Relaxed point defects in SrZrO3 (Cmcm)

Each is one defect in a periodic cell, named by the atoms that it adds and removes. Nearby atoms may have rearranged, and its site needn't be the most stable one. Unless it was free, the lattice is the bulk crystal's, which may come from another functional.

One interstitial H atom (HO24Sr8Zr8), relaxed in r2SCAN with the lattice free:
41
Lattice="8.1829 -0.0281 0 -4.077 -4.1411 8.2472 0.0579 -16.6209 16.4944" pbc="T T T"
H 0.57 -2.083 2.068
O 6.788 -1.917 2.068
O 4.098 -1.886 3.651
Zr -2.003 -2.077 4.109
O 2.323 -4.148 4.411
O 0.035 -2.302 4.553
O 6.475 -5.898 6.187
Sr 4.188 -4.303 6.209
Sr 0.193 -4.228 6.173
O 4.141 -6.471 7.829
O 2.287 -4.166 7.97
Zr 6.198 -6.236 8.157
Zr 2.103 -6.246 8.274
O 1.848 -8.322 8.567
O 0.021 -6.028 8.731
O 6.528 -10.207 10.315
Sr 3.869 -8.452 10.315
Sr -0.032 -8.22 10.315
O -2.571 -6.51 10.315
O 4.129 -10.184 12.051
O 1.848 -8.322 12.062
Zr -2.001 -10.384 12.4
Zr 2.065 -10.406 12.385
O 2.316 -12.477 12.66
O 0.038 -10.636 12.749
O 6.504 -14.208 14.443
Sr 4.217 -12.614 14.421
Sr 0.222 -12.539 14.457
O -2.411 -10.579 14.465
O 4.144 -14.805 16.128
O 2.352 -12.458 16.218
Zr 2.105 -14.553 16.477
Zr 6.171 -14.575 16.492
O 1.875 -16.634 16.789
O 0.052 -14.326 16.826
Sr 3.986 -16.521 18.562
Sr -0.023 -16.321 18.562
O -2.238 -14.84 18.562
O 1.875 -16.634 20.335
Zr 2.15 -18.688 20.72
O -2.382 -18.889 22.659

N in place of one O atom (NO47Sr16Zr16, charge +1, atomic moments summing to 1.4 μB), relaxed in r2SCAN:
80
Lattice="-8.1759 0 8.2404 -8.1759 0 -8.2404 -8.1759 -8.2667 0" pbc="T T T"
Sr -16.459 -8.134 -6.184
O -13.94 -5.923 -6.183
Sr -12.285 -4.028 -6.184
O -9.85 -1.865 -6.181
O -14.568 -8.258 -4.479
O -16.363 -5.948 -4.458
O -12.292 -1.847 -4.503
O -10.469 -4.14 -4.417
Zr -14.316 -6.202 -4.133
Zr -10.223 -2.074 -4.118
Zr -14.287 -2.046 -3.941
O -12.266 -6.452 -3.802
O -14.057 -4.112 -3.808
O -8.177 -2.318 -3.775
O -9.983 -0.011 -3.82
O -14.685 -6.422 -2.068
O -18.155 -5.871 -2.062
O -9.983 -5.87 -2.06
Sr -8.068 -4.243 -2.088
O -10.619 -2.292 -2.057
O -5.847 -1.614 -2.134
Sr -8.121 -0.106 -2.089
Sr -3.903 -0.036 -2.099
Sr -12.164 -4.308 -2.046
Sr -16.243 -4.241 -2.039
O -14.02 -1.62 -1.988
Sr -12.077 -0.039 -2.025
O -12.268 -6.462 -0.35
O -8.158 -2.333 -0.372
O -20.442 -6.451 -0.323
O -14.057 -4.134 -0.322
O -5.881 -4.114 -0.327
O -16.353 -2.313 -0.349
O -9.966 -0.007 -0.305
O -1.815 -0.01 -0.3
Zr -6.109 -2.053 -0.185
Zr -18.391 -6.205 0.001
Zr -14.306 -6.202 0
Zr -10.232 -6.208 0.003
Zr -6.14 -6.201 0.006
Zr -14.308 -2.065 0.04
Zr -10.216 -2.071 0.005
O -16.35 -5.946 0.336
O -8.187 -5.95 0.339
O -18.636 -4.141 0.294
O -10.467 -4.141 0.314
O -6.386 -0.023 0.32
O -22.736 -8.258 0.355
O -4.116 -1.852 0.383
O -12.256 -1.818 0.386
Sr -20.581 -8.165 2.059
Sr -12.412 -8.2 2.06
Sr -16.444 -8.102 2.059
O -10.475 -6.56 2.06
O -18.64 -6.546 2.059
O -13.931 -5.986 2.06
Sr -16.503 -4.07 2.06
Sr -8.381 -4.115 2.062
Sr -12.345 -4.002 2.058
O -14.576 -2.467 2.059
N -6.391 -2.316 2.059
O -9.776 -1.87 2.06
O -12.256 -1.813 3.733
O -16.35 -5.938 3.785
O -10.474 -4.141 3.807
O -6.393 -0.018 3.8
Zr -18.391 -6.205 4.117
Zr -14.306 -6.202 4.122
Zr -10.232 -6.209 4.116
Zr -14.308 -2.066 4.077
Zr -10.217 -2.069 4.114
O -14.046 -4.132 4.44
O -9.958 -0.005 4.423
O -12.268 -6.464 4.472
O -8.159 -2.333 4.49
O -14.693 -6.424 6.186
Sr -12.159 -4.309 6.165
O -10.62 -2.289 6.175
Sr -8.123 -0.107 6.214
Zr -10.223 -2.074 8.236

N in place of one O atom (NO47Sr16Zr16, charge +3, atomic moments summing to 1.5 μB), loosely relaxed in r2SCAN:
80
Lattice="-8.1759 0 8.2404 -8.1759 0 -8.2404 -8.1759 -8.2667 0" pbc="T T T"
Sr -16.475 -8.13 -6.197
O -13.987 -5.886 -6.208
Sr -12.244 -4.062 -6.181
O -9.888 -1.864 -6.207
O -14.568 -8.248 -4.531
O -12.304 -1.84 -4.527
O -16.356 -5.921 -4.403
O -10.49 -4.12 -4.391
Zr -14.316 -6.199 -4.146
Zr -10.258 -6.168 -4.116
Zr -10.224 -2.061 -4.141
O -14.075 -4.087 -3.892
Zr -14.27 -2.011 -3.905
O -9.998 0 -3.891
O -12.284 -6.436 -3.831
O -8.177 -2.314 -3.82
O -5.888 -1.443 -2.153
Sr -8.188 -0.076 -2.166
O -18.131 -5.911 -2.063
O -10.091 -5.875 -2.056
Sr -8.139 -4.285 -2.146
Sr -16.285 -4.2 -2.121
Sr -12.141 -4.193 -2.127
O -10.576 -2.248 -2.077
Sr -3.852 -0.008 -2.124
O -14.644 -6.459 -2.033
O -13.98 -1.685 -1.993
Sr -12.07 -0.036 -2.028
O -5.797 -4.176 -0.44
O -16.329 -2.325 -0.364
O -8.087 -2.331 -0.393
Zr -6.037 -2.258 -0.403
O -20.43 -6.478 -0.303
O -13.997 -4.118 -0.349
O -9.964 -0.02 -0.298
O -1.778 -0.009 -0.293
O -12.322 -6.666 -0.214
Zr -22.495 -6.245 -0.017
Zr -18.379 -6.224 -0.008
Zr -10.238 -6.2 -0.004
Zr -14.263 -6.018 -0.023
Zr -10.197 -2.065 0.001
Zr -14.304 -2.023 0.06
O -8.19 -5.926 0.278
O -18.578 -4.152 0.262
O -10.508 -4.142 0.267
O -4.143 -1.835 0.295
O -16.29 -6.147 0.366
O -12.247 -1.813 0.366
O -14.572 -0.003 0.351
O -6.425 -0.825 1.3
N -6.488 -1.926 1.948
O -13.955 -6.051 2.045
O -14.564 -2.51 2.044
O -9.777 -1.895 2.045
Sr -12.238 -8.165 2.088
Sr -20.571 -8.145 2.052
O -18.666 -6.472 2.061
O -10.403 -6.498 2.056
Sr -16.531 -4.072 2.061
Sr -8.375 -4.13 2.071
Sr -12.314 -3.983 2.093
Sr -16.617 -8.004 2.242
O -12.261 -1.812 3.724
O -16.371 -5.888 3.839
O -10.462 -4.132 3.838
O -14.619 -8.259 3.928
Zr -14.315 -2.057 4.039
Zr -14.302 -6.199 4.128
Zr -10.218 -6.2 4.106
Zr -10.223 -2.063 4.102
O -18.136 -8.25 4.369
O -12.258 -6.453 4.449
O -8.147 -2.323 4.426
O -14.044 -4.105 4.47
Sr -12.077 -4.373 6.09
O -14.691 -6.429 6.186
O -10.586 -2.288 6.152
Sr -8.122 -0.103 6.177
Zr -10.206 -2.07 8.205

N in place of one O atom (NO47Sr16Zr16, atomic moments summing to 0.7 μB), loosely relaxed in r2SCAN:
80
Lattice="-8.1759 0 8.2404 -8.1759 0 -8.2404 -8.1759 -8.2667 0" pbc="T T T"
O -13.925 -5.914 -6.172
Sr -12.351 -3.953 -6.168
O -9.84 -1.858 -6.182
Sr -16.481 -8.111 -6.144
O -14.58 -8.262 -4.473
O -12.262 -1.779 -4.456
O -16.354 -5.913 -4.446
O -10.497 -4.13 -4.418
Zr -14.303 -6.195 -4.124
Zr -14.309 -2.071 -4.116
Zr -10.218 -2.063 -4.12
O -18.104 -8.265 -3.828
O -12.26 -6.493 -3.785
O -14.026 -4.138 -3.801
O -8.172 -2.346 -3.794
O -14.688 -6.443 -2.067
O -18.171 -5.838 -2.057
O -9.98 -5.83 -2.056
Sr -12.161 -4.273 -2.07
Sr -16.206 -4.242 -2.067
Sr -8.04 -4.202 -2.071
O -10.591 -2.281 -2.062
O -14.054 -1.732 -2.06
O -5.904 -1.672 -2.07
Sr -12.12 -0.102 -2.062
Sr -8.089 -0.145 -2.064
Sr -3.941 -0.089 -2.063
O -20.461 -6.523 -0.326
O -12.258 -6.515 -0.326
O -14.005 -4.189 -0.339
O -5.825 -4.083 -0.334
O -16.349 -2.388 -0.323
O -8.177 -2.347 -0.339
O -9.946 -0.002 -0.307
O -1.734 -0.003 -0.298
Zr -18.405 -6.2 0.004
Zr -14.309 -6.222 -0.004
Zr -10.224 -6.2 0.001
Zr -6.132 -6.125 0.007
Zr -14.304 -2.147 -0.001
Zr -10.217 -2.065 0.006
Zr -2.044 -2.064 -0.004
Zr -6.131 -2.048 -0.002
O -16.361 -5.919 0.326
O -18.702 -4.135 0.298
O -10.501 -4.134 0.305
O -12.271 -1.776 0.325
O -4.085 -1.757 0.333
N -14.578 -0.003 0.27
O -6.433 -0.002 0.323
O -8.171 -5.935 0.366
Sr -20.588 -8.165 2.061
Sr -12.411 -8.17 2.066
Sr -16.446 -8.114 2.077
O -18.628 -6.562 2.061
O -10.466 -6.559 2.063
O -13.928 -5.99 2.057
Sr -16.511 -4.052 2.056
Sr -12.349 -4.003 2.078
Sr -8.315 -4.039 2.074
O -14.539 -2.489 2.056
O -6.365 -2.429 2.06
O -9.831 -1.852 2.061
O -14.593 -8.265 3.843
O -16.354 -5.907 3.774
O -10.501 -4.131 3.822
O -12.259 -1.771 3.783
Zr -18.394 -6.203 4.123
Zr -14.311 -6.187 4.127
Zr -10.226 -6.197 4.124
Zr -14.302 -2.063 4.112
Zr -10.214 -2.056 4.123
O -18.102 -8.265 4.43
O -14.008 -4.124 4.419
O -8.174 -2.374 4.449
O -12.265 -6.496 4.452
O -14.7 -6.351 6.174
Sr -12.163 -4.272 6.167
O -10.605 -2.278 6.18
Sr -8.043 -0.126 6.186

N in place of one O atom (NO47Sr16Zr16, charge +2, atomic moments summing to 0.7 μB), loosely relaxed in r2SCAN:
80
Lattice="-8.1759 0 8.2404 -8.1759 0 -8.2404 -8.1759 -8.2667 0" pbc="T T T"
Sr -16.48 -8.147 -6.17
O -13.92 -6.041 -6.237
Sr -12.318 -4.047 -6.216
O -9.921 -1.858 -6.151
O -16.337 -5.98 -4.527
O -6.341 -0.024 -4.53
O -10.5 -4.128 -4.407
O -12.335 -1.765 -4.23
Zr -18.362 -6.212 -4.14
Zr -14.317 -6.225 -4.134
Zr -10.227 -2.071 -4.102
Zr -6.12 -2.076 -4.088
O -12.27 -6.441 -3.802
O -14.103 -4.109 -3.763
O -8.185 -2.306 -3.757
O -9.949 -0.007 -3.839
Sr -20.16 -8.262 -2.122
O -14.694 -6.512 -2.102
O -18.169 -5.921 -2.08
O -9.938 -5.918 -2.078
Sr -16.252 -4.268 -2.06
Sr -12.116 -4.346 -2.131
Sr -8.071 -4.19 -2.084
O -5.891 -1.654 -2.056
Sr -3.943 -0.072 -2.093
O -10.589 -2.293 -2.024
Sr -8.131 -0.163 -2.047
O -14.204 -0.754 -1.27
O -14.038 -4.19 -0.539
O -20.445 -6.467 -0.379
O -12.257 -6.483 -0.37
O -5.845 -4.088 -0.343
O -8.169 -2.335 -0.324
O -10 -0.023 -0.259
O -1.769 -0.03 -0.296
O -16.34 -2.448 -0.223
Zr -6.101 -6.075 -0.058
N -14.464 -0.114 -0.068
Zr -18.4 -6.201 -0.015
Zr -14.304 -6.243 -0.031
Zr -10.228 -6.234 -0.008
Zr -10.23 -2.093 0.025
Zr -6.124 -2.03 -0.045
Zr -14.317 -2.336 0.176
O -8.147 -6.066 0.333
O -16.352 -5.932 0.291
O -10.409 -4.177 0.31
O -18.69 -4.149 0.272
O -6.398 -0.004 0.348
O -4.102 -1.824 0.395
O -12.279 -1.956 0.468
Sr -16.466 -8.089 2.034
O -10.466 -6.554 2.047
O -18.649 -6.503 2.04
O -13.94 -5.951 2.016
Sr -8.346 -4.133 1.976
Sr -20.488 -8.213 2.097
Sr -12.38 -8.178 2.084
Sr -16.587 -4.099 2.075
O -14.588 -2.567 2.122
O -6.406 -2.488 2.056
O -9.769 -1.89 2.093
Sr -12.247 -4.072 2.163
O -16.364 -5.968 3.761
O -10.37 -4.136 3.848
O -12.238 -1.856 3.806
O -6.391 -0.009 3.815
Zr -6.195 -2.089 3.953
Zr -18.408 -6.193 4.09
Zr -14.31 -6.178 4.101
Zr -10.176 -2.07 4.136
O -18.206 -8.262 4.343
O -12.25 -6.437 4.381
O -14.033 -4.126 4.431
O -8.112 -2.204 4.683
Sr -16.406 -8.192 6.076
O -14.711 -6.305 6.14
Sr -12.152 -4.266 6.14
O -10.604 -2.273 6.193
Zr -10.231 -2.074 8.232

One interstitial Ag atom (AgO48Sr16Zr16), relaxed in r2SCAN with the lattice free:
81
Lattice="8.2674 -0.0198 8.2423 8.2794 -0.0129 -8.2543 8.2569 8.267 -0.0094" pbc="T T T"
Sr 8.181 0.123 -6.209
O 10.697 2.297 -6.223
Sr 12.364 4.234 -6.184
O 14.842 6.415 -6.197
O 8.273 2.254 -4.489
O 14.333 4.114 -4.507
O 12.402 6.281 -4.353
O 18.489 8.242 -4.415
Zr 10.328 2.079 -4.173
Zr 6.236 2.099 -4.106
Zr 14.512 6.145 -4.118
Zr 10.309 6.156 -4.119
O 12.438 1.944 -3.939
O 14.607 8.249 -3.885
O 10.507 4.111 -3.784
O 16.567 5.97 -3.802
Sr 20.675 8.129 -2.738
O 9.998 1.81 -2.094
O 6.482 2.435 -2.075
O 14.774 2.397 -2.101
Sr 8.451 4.024 -2.053
Sr 12.476 3.99 -2.107
Sr 16.705 4.021 -2.09
O 14.143 5.927 -2.069
O 10.557 6.548 -2.056
O 18.887 6.476 -2.089
Sr 16.659 8.101 -2.082
Sr 12.555 8.136 -2.001
O 12.433 2 -0.458
O 18.867 4.085 -0.364
O 16.543 5.842 -0.353
O 14.752 8.246 -0.354
O 4.147 1.779 -0.319
O 10.591 4.115 -0.314
O 8.27 5.874 -0.327
O 14.953 -0.016 -0.231
Zr 6.222 2.055 -0.02
Zr 10.31 2.052 -0.012
Zr 14.55 2.076 -0.033
Zr 18.558 6.129 -0.016
Zr 6.25 6.186 -0.025
Zr 10.339 6.183 -0.017
Zr 14.492 6.171 -0.014
Ag 20.682 8.236 -0.029
O 18.154 8.221 0.182
O 8.291 2.363 0.29
O 16.564 2.363 0.304
O 5.969 4.123 0.277
O 14.24 4.119 0.315
O 12.414 6.458 0.282
O 10.065 8.258 0.308
O 20.675 6.205 0.409
Sr 4.005 0.102 1.964
O 6.003 1.689 2.019
O 14.22 1.729 2.04
O 10.769 2.18 2.038
Sr 8.109 4.213 2.016
Sr 12.341 4.193 2.018
Sr 16.402 4.184 2.041
O 10.079 5.802 2.038
O 14.899 6.401 2.035
Sr 8.216 0.12 2.066
O 18.333 5.808 2.052
Sr 12.432 0.075 2.689
O 8.304 2.292 3.731
O 12.415 6.417 3.719
O 14.229 4.116 3.794
O 18.391 8.224 3.839
Zr 6.251 2.081 4.082
Zr 10.33 2.055 4.128
Zr 10.324 6.138 4.069
Zr 14.497 6.163 4.077
O 6.437 -0.006 4.366
O 10.599 4.102 4.411
O 12.413 1.8 4.486
O 16.524 5.926 4.474
Sr 16.612 8.098 6.139
O 9.929 1.817 6.17
Sr 12.487 4.024 6.187
O 14.059 6.038 6.167
Zr 10.336 2.047 8.219

One interstitial Ru atom (O48RuSr16Zr16, charge +2), loosely relaxed in r2SCAN:
81
Lattice="-8.1759 0 8.2404 -8.1759 0 -8.2404 -8.1759 -8.2667 0" pbc="T T T"
Sr -16.66 -8.061 -6.197
O -13.67 -6.689 -6.196
Sr -12.25 -4.018 -6.194
O -9.881 -1.915 -6.195
O -16.319 -5.891 -4.519
O -12.293 -1.812 -4.518
O -6.689 -0.115 -4.449
O -10.565 -4.093 -4.314
Zr -14.255 -6.316 -4.195
Zr -10.111 -6.112 -4.057
O -14.046 -4.213 -4.067
Zr -10.237 -2.056 -4.117
Zr -6.196 -2.211 -4.043
O -18.114 -8.252 -3.889
O -12.187 -6.452 -3.827
O -8.218 -2.452 -3.745
O -14.55 -6.562 -2.169
Sr -16.129 -4.303 -2.169
Sr -12.15 -4.308 -2.177
O -18.103 -5.829 -2.118
O -14.076 -1.796 -2.108
Sr -8.098 -0.169 -2.072
Sr -12.207 -0.044 -2.066
Sr -4.038 -0.043 -2.083
O -9.921 -5.824 -2.031
Sr -7.952 -4.297 -1.976
O -10.728 -2.147 -2.041
O -5.9 -1.811 -2.048
O -12.23 -6.477 -0.352
O -13.932 -4.183 -0.433
O -16.396 -2.446 -0.41
O -9.938 -8.25 -0.262
O -20.364 -6.446 -0.326
O -8.234 -2.325 -0.348
O -18.086 -8.214 -0.138
Zr -14.263 -6.233 -0.053
Zr -18.288 -6.112 -0.092
O -5.87 -4.213 -0.087
Zr -14.374 -2.211 -0.116
Zr -22.428 -6.315 0.043
Zr -10.204 -6.177 -0.012
Zr -10.243 -2.07 -0.043
Zr -6.126 -2.098 0.015
Zr -2.065 -2.053 -0.035
O -16.263 -5.772 0.074
O -18.738 -4.091 0.161
O -10.559 -4.087 0.248
O -6.4 -0.016 0.208
O -14.865 -0.112 0.284
O -8.142 -5.895 0.363
O -4.119 -1.82 0.366
O -12.432 -1.526 0.474
Sr -16.271 -8.252 2.044
Sr -12.376 -8.186 2.041
Sr -19.586 -8.056 2.045
O -10.515 -6.449 2.045
O -18.247 -6.128 2.045
O -14.008 -6.055 2.039
Sr -16.549 -4.132 2.041
Sr -8.356 -3.999 2.039
O -14.463 -2.697 2.039
O -6.529 -2.266 2.043
O -9.892 -1.86 2.046
Ru -13.83 -0.707 2.038
Sr -12.339 -4.093 2.052
O -12.433 -1.522 3.611
O -10.559 -4.088 3.85
O -6.4 -0.016 3.87
O -16.262 -5.762 4.014
Zr -14.267 -6.233 4.14
Zr -10.206 -6.177 4.1
Zr -10.235 -2.069 4.131
Zr -6.125 -2.096 4.072
O -18.087 -8.214 4.23
O -12.231 -6.49 4.428
O -8.232 -2.337 4.441
O -13.928 -4.183 4.501
O -10.73 -2.144 6.13
Sr -8.097 -0.165 6.156
O -14.544 -6.549 6.25
Sr -12.156 -4.3 6.254

One interstitial Ru atom (O48RuSr16Zr16, charge +4, atomic moments summing to 1.9 μB), loosely relaxed in r2SCAN:
81
Lattice="-8.1759 0 8.2404 -8.1759 0 -8.2404 -8.1759 -8.2667 0" pbc="T T T"
Sr -16.781 -8.075 -6.181
O -13.641 -6.801 -6.183
Sr -12.178 -3.974 -6.178
O -9.915 -1.969 -6.183
O -16.331 -5.893 -4.511
O -12.311 -1.807 -4.523
O -6.699 -0.116 -4.53
Zr -14.264 -6.244 -4.164
O -10.565 -4.065 -4.223
O -14.071 -4.188 -4.11
Zr -10.264 -2.027 -4.084
Zr -10.128 -6.078 -4.048
O -18.149 -8.233 -3.908
Zr -6.233 -2.221 -3.921
O -12.208 -6.42 -3.83
O -8.232 -2.393 -3.674
O -14.567 -6.505 -2.173
Sr -16.201 -4.317 -2.166
Sr -12.191 -8.249 -2.071
O -18.113 -5.888 -2.107
Sr -12.151 -4.29 -2.145
O -14.051 -1.741 -2.106
Sr -20.363 -8.244 -2.049
O -9.931 -5.878 -2.014
Sr -8.015 -4.309 -1.957
O -10.773 -2.099 -2.004
O -5.873 -1.757 -2.017
Sr -8.154 -0.081 -2.047
O -16.414 -2.394 -0.46
O -8.238 -2.317 -0.366
O -20.387 -6.41 -0.293
O -12.257 -6.442 -0.342
O -13.925 -4.14 -0.347
O -9.975 -8.23 -0.215
Zr -14.423 -2.218 -0.211
O -18.107 -8.202 -0.097
Zr -18.307 -6.081 -0.071
Zr -22.443 -6.249 0.036
Zr -14.281 -6.221 -0.027
Zr -10.238 -6.145 0.013
O -5.896 -4.189 -0.018
Zr -10.184 -2.053 -0.037
Zr -6.126 -2.065 0.049
Zr -2.092 -2.026 -0.04
O -16.276 -5.745 0.077
O -18.739 -4.065 0.099
O -14.597 -8.253 0.203
O -10.597 -4.056 0.228
O -8.156 -5.895 0.383
O -4.135 -1.813 0.403
O -14.889 -0.114 0.399
O -12.591 -1.402 0.61
Sr -16.262 -8.225 2.057
Sr -12.378 -8.163 2.057
Sr -19.504 -8.037 2.068
O -10.548 -6.415 2.057
O -18.28 -6.043 2.059
O -14.037 -6.023 2.056
Sr -16.534 -4.107 2.056
Sr -12.371 -4.018 2.064
Sr -8.34 -3.998 2.056
O -14.592 -2.437 2.058
O -6.594 -2.175 2.058
O -9.918 -1.875 2.059
Ru -13.861 -0.573 2.058
O -12.566 -1.427 3.524
O -14.598 -8.253 3.905
O -10.592 -4.061 3.892
O -16.275 -5.736 4.039
Zr -14.283 -6.221 4.142
Zr -10.237 -6.148 4.102
Zr -6.128 -2.061 4.065
O -18.102 -8.201 4.219
Zr -10.19 -2.056 4.156
O -12.257 -6.454 4.446
O -13.927 -4.145 4.462
O -8.238 -2.325 4.484
O -10.773 -2.1 6.124
Sr -8.158 -0.082 6.155
O -14.563 -6.504 6.284
Sr -12.157 -4.286 6.255

One interstitial Ru atom (O48RuSr16Zr16), loosely relaxed in r2SCAN:
81
Lattice="-8.1759 0 8.2404 -8.1759 0 -8.2404 -8.1759 -8.2667 0" pbc="T T T"
Sr -16.252 -8.238 -6.186
O -14.427 -6.472 -6.191
Sr -12.246 -3.581 -6.184
O -9.958 -2.339 -6.185
O -18.047 -8.25 -4.421
O -14.033 -4.084 -4.381
O -12.256 -1.686 -4.398
O -16.381 -5.803 -4.297
Zr -18.395 -6.208 -4.102
Zr -14.348 -6.173 -4.126
Zr -10.206 -2.053 -4.107
Zr -6.143 -2.084 -4.096
O -12.283 -6.449 -3.983
O -14.595 -8.257 -3.837
O -10.502 -4.099 -3.785
O -8.167 -2.369 -3.832
O -9.965 -6.463 -2.096
O -14.455 -5.84 -2.069
Sr -8.318 -4.27 -2.088
Sr -12.366 -4.218 -2.071
O -13.964 -2.255 -2.077
O -5.796 -2.258 -2.054
O -10.397 -1.648 -2.076
Sr -8.277 -0.097 -2.07
Sr -4.2 -0.071 -2.106
O -18.119 -6.466 -2.042
Sr -16.488 -4.273 -2.04
Sr -12.377 -0.071 -2.033
O -18.66 -4.097 -0.354
O -10.51 -4.146 -0.351
O -22.763 -8.256 -0.301
O -14.651 -8.252 -0.296
O -12.265 -6.534 -0.282
O -16.34 -2.368 -0.294
O -8.173 -2.386 -0.335
O -20.458 -6.415 -0.197
Zr -10.181 -2.112 -0.06
Zr -18.4 -6.201 0.027
Zr -14.305 -6.202 -0.013
Zr -10.221 -6.208 -0.028
Zr -6.171 -6.172 -0.01
Zr -14.317 -2.08 -0.035
Zr -6.147 -2.038 -0.027
O -12.251 -1.887 0.099
O -16.333 -5.881 0.199
O -8.209 -5.808 0.156
O -9.872 -8.248 0.293
O -14.033 -4.137 0.289
O -5.87 -4.082 0.251
O -4.08 -1.691 0.262
O -9.94 -0.019 0.319
Ru -20.471 -6.254 2.033
O -18.389 -5.755 2.049
Sr -16.265 -4.098 2.05
Sr -8.021 -4.077 2.05
Sr -16.247 -8.126 2.053
Sr -12.108 -8.126 2.052
O -14.096 -6.54 2.055
O -10.542 -5.973 2.055
Sr -12.196 -4.089 2.05
O -10.091 -2.429 2.057
O -6.47 -1.859 2.056
O -14.494 -1.825 2.055
Sr -12.03 -0.539 2.063
O -14.032 -4.139 3.812
O -9.937 -0.019 3.786
O -16.338 -5.883 3.904
O -12.25 -1.886 4.028
Zr -18.401 -6.2 4.074
Zr -14.308 -6.201 4.122
Zr -6.148 -2.036 4.137
Zr -10.177 -2.115 4.172
O -14.654 -8.252 4.408
O -12.266 -6.524 4.398
O -8.17 -2.39 4.45
O -10.509 -4.145 4.471
O -14.477 -5.835 6.171
Sr -12.367 -4.226 6.187
O -10.385 -1.635 6.187
Sr -8.278 -0.084 6.181
Zr -10.204 -2.053 8.213

One interstitial Ru atom (O48RuSr16Zr16, charge +1, atomic moments summing to 1 μB), loosely relaxed in r2SCAN:
81
Lattice="-8.1759 0 8.2404 -8.1759 0 -8.2404 -8.1759 -8.2667 0" pbc="T T T"
Sr -16.978 -8.068 -6.18
O -13.935 -6.149 -6.174
Sr -12.321 -4.028 -6.178
O -9.914 -1.959 -6.181
O -16.376 -5.933 -4.471
O -12.275 -1.787 -4.465
O -10.551 -4.116 -4.345
Zr -14.309 -6.203 -4.105
Zr -10.196 -6.154 -4.092
Zr -14.3 -2.076 -4.132
Zr -10.231 -2.084 -4.106
O -6.43 -0.024 -4.148
O -18.148 -8.256 -3.887
O -14.045 -4.149 -3.868
O -12.252 -6.449 -3.771
O -8.175 -2.375 -3.804
O -14.709 -6.389 -2.054
O -18.134 -5.833 -2.064
O -9.95 -5.828 -2.053
Sr -12.192 -4.262 -2.099
Sr -8.009 -4.228 -2.071
O -10.602 -2.231 -2.06
O -14.034 -1.77 -2.081
Sr -8.087 -0.15 -2.07
Sr -3.989 -0.09 -2.089
Sr -16.191 -4.235 -2.048
O -5.857 -1.802 -2.039
Sr -12.156 -0.085 -2.028
O -12.273 -6.454 -0.409
O -8.165 -2.33 -0.388
O -20.429 -6.454 -0.335
O -14.003 -4.142 -0.272
O -16.352 -2.374 -0.326
O -18.139 -8.251 -0.181
O -9.972 -8.256 -0.232
O -5.865 -4.153 -0.232
Zr -18.373 -6.154 -0.025
Zr -14.303 -6.207 -0.013
Zr -10.252 -6.162 -0.04
Zr -14.278 -2.117 -0.043
Zr -10.185 -2.106 -0.039
Zr -6.123 -2.079 0.016
O -14.623 -0.03 0.042
O -18.729 -4.116 0.227
O -16.333 -5.862 0.284
O -10.483 -4.122 0.287
O -12.236 -1.819 0.306
O -4.099 -1.792 0.347
O -6.406 -0.001 0.281
O -8.2 -5.941 0.354
Sr -12.456 -8.195 2.057
Sr -16.368 -8.116 2.06
O -10.626 -6.415 2.059
O -18.503 -6.326 2.062
O -13.937 -6.017 2.057
Sr -8.32 -4.073 2.056
Sr -16.498 -4.046 2.059
Sr -12.308 -4.044 2.062
O -6.42 -2.405 2.063
O -14.563 -2.259 2.055
O -9.822 -1.871 2.061
Sr -11.632 -0.072 2.056
Ru -14.345 -0.05 2.066
O -16.332 -5.856 3.841
O -10.485 -4.123 3.835
O -12.235 -1.811 3.814
O -6.41 0.001 3.834
Zr -14.303 -6.207 4.129
Zr -10.253 -6.161 4.157
Zr -14.276 -2.115 4.156
Zr -10.184 -2.104 4.16
O -18.14 -8.251 4.305
O -14.004 -4.142 4.377
O -12.273 -6.463 4.523
O -8.166 -2.335 4.512
O -14.695 -6.378 6.177
Sr -12.203 -4.261 6.212
O -10.611 -2.232 6.181
Sr -8.084 -0.145 6.184
Zr -14.311 -6.208 8.231
Zr -10.231 -2.085 8.222
